Relaxed point defects in MgHfN2 (I41/amd)

Each is one defect in a periodic cell, named by the atoms that it adds and removes. Nearby atoms may have rearranged, and its site needn't be the most stable one. Unless it was free, the lattice is the bulk crystal's, which may come from another functional.

One interstitial H atom (HHf10Mg10N20), relaxed in r2SCAN with the lattice free:
41
Lattice="6.6396 -2.2131 -4.5459 2.2044 6.6424 -4.5602 2.2322 6.6415 4.5724" pbc="T T T"
Mg 8.724 6.611 -6.974
Hf 6.615 4.393 -6.846
N 6.624 -0.023 -4.637
Mg 6.636 2.199 -4.561
Hf 4.409 4.379 -4.592
N 6.633 4.407 -4.65
Hf 8.854 4.44 -4.591
Mg 6.627 6.614 -4.56
Hf 8.873 8.821 -4.556
N 4.408 2.191 -4.468
N 4.41 6.615 -4.484
N 8.889 6.617 -4.472
N 4.4 -0.025 -2.372
N 4.424 4.398 -2.365
N 8.855 4.409 -2.356
N 4.437 8.83 -2.393
N 8.853 8.829 -2.351
Hf 4.462 2.185 -2.258
Mg 2.194 4.411 -2.265
Mg 6.641 4.4 -2.289
Hf 4.426 6.524 -2.303
Mg 6.644 8.829 -2.277
N 2.202 2.191 -2.185
N 6.645 2.173 -2.205
N 2.209 6.629 -2.228
N 6.634 6.615 -2.207
Hf 8.822 6.627 -2.249
N 6.632 11.045 -2.206
H 3.84 8.869 -1.567
Hf 2.205 2.191 -0.059
N 4.415 2.181 -0.065
N 4.428 6.638 -0.093
N 4.43 11.023 -0.089
Mg 4.428 4.394 0.023
Hf 6.606 6.611 -0.004
Mg 4.426 13.256 0.018
N 2.216 4.408 0.074
N 6.643 4.398 0.086
Mg 4.478 8.83 0.27
Hf 2.228 4.502 2.256
Mg 4.442 6.613 2.309
